Relaxed crystal structures

WO3 (Amm2), relaxed in r2SCAN:
{"group": "Amm2", "cell": {"a": 3.749, "b": 5.441, "c": 5.475}, "sites": [["W", "2a", 0, 0, 0.053], ["O", "2b", 0.5, 0, 0.0015], ["O", "4d", 0, 0.2492, 0.2629]]}

WO3 (P63), relaxed in r2SCAN:
{"group": "P6_3", "cell": {"a": 4.923, "c": 4.573}, "sites": [["W", "2b", "1/3", "2/3", 0.3], ["O", "6c", 0.375, -0.0014, 0.0012]]}

WO3 (Ima2), relaxed in r2SCAN:
{"group": "Ima2", "cell": {"a": 7.409, "b": 5.366, "c": 5.474}, "sites": [["W", "4a", 0, 0, 0.053], ["O", "4b", 0.25, 0.0579, 0.0031], ["O", "8c", -0.03, 0.2497, 0.2627]]}

MoO3 (Ama2), relaxed in r2SCAN:
{"group": "Ama2", "cell": {"a": 3.683, "b": 14.596, "c": 3.885}, "sites": [["Mo", "4b", 0.25, 0.1016, 0.06], ["O", "4b", 0.25, 0.2153, 0.0191], ["O", "4b", 0.25, 0.086, 0.5079], ["O", "4b", 0.25, 0.9362, -0.0027]]}

WO3 (P63), relaxed in LDA:
{"group": "P6_3", "cell": {"a": 4.886, "c": 4.511}, "sites": [["W", "2b", "1/3", "2/3", 0.29], ["O", "6c", 0.376, -0.002, 0.0038]]}
